Relaxed crystal structures

YAlSi (Cmcm), relaxed in PBE:
{"group": "Cmcm", "cell": {"a": 4.006, "b": 10.308, "c": 5.72}, "sites": [["Y", "4c", 0, 0.305, 0.25], ["Al", "4a", 0, 0, 0], ["Si", "4c", 0, 0.5988, 0.25]]}

YIrAl (Pnma), relaxed in PBE:
{"group": "Pnma", "cell": {"a": 6.891, "b": 4.245, "c": 7.929}, "sites": [["Y", "4c", 0.0311, 0.25, 0.1801], ["Ir", "4c", 0.27, 0.25, 0.8807], ["Al", "4c", 0.1408, 0.25, 0.5615]]}

ReAlSi (P4/mmm), relaxed in PBE:
{"group": "P4/mmm", "cell": {"a": 3.21, "c": 7.998}, "sites": [["Re", "1a", 0, 0, 0], ["Re", "1d", 0.5, 0.5, 0.5], ["Al", "2h", 0.5, 0.5, 0.1625], ["Si", "2g", 0, 0, 0.3323]]}

CoBeAl (P4/nmm), relaxed in r2SCAN:
{"group": "P4/nmm", "origin": 2, "cell": {"a": 2.787, "c": 8.17}, "sites": [["Co", "2c", 0.25, 0.25, 0.2836], ["Al", "2c", 0.25, 0.25, 0.8791], ["Be", "2c", 0.25, 0.25, 0.5694]]}

ZrCoAl (Cmcm), relaxed in PBE:
{"group": "Cmcm", "cell": {"a": 5.181, "b": 8.675, "c": 8.233}, "sites": [["Zr", "8f", 0, 0.3402, 0.0658], ["Al", "4a", 0, 0, 0], ["Al", "4c", 0, 0.8165, 0.25], ["Co", "8g", 0.249, 0.0781, 0.25]]}

ZrCoAl (P-62m), relaxed in r2SCAN:
{"group": "P-62m", "cell": {"a": 6.963, "c": 3.364}, "sites": [["Zr", "3g", 0.5913, 0, 0.5], ["Al", "3f", 0.2497, 0, 0], ["Co", "2c", "1/3", "2/3", 0], ["Co", "1b", 0, 0, 0.5]]}

MnAlB (Cmcm), relaxed in PBE:
{"group": "Cmcm", "cell": {"a": 2.894, "b": 14.079, "c": 3.019}, "sites": [["Mn", "4c", 0, 0.4164, 0.25], ["Al", "4c", 0, 0.1892, 0.25], ["B", "4c", 0, 0.0313, 0.25]]}
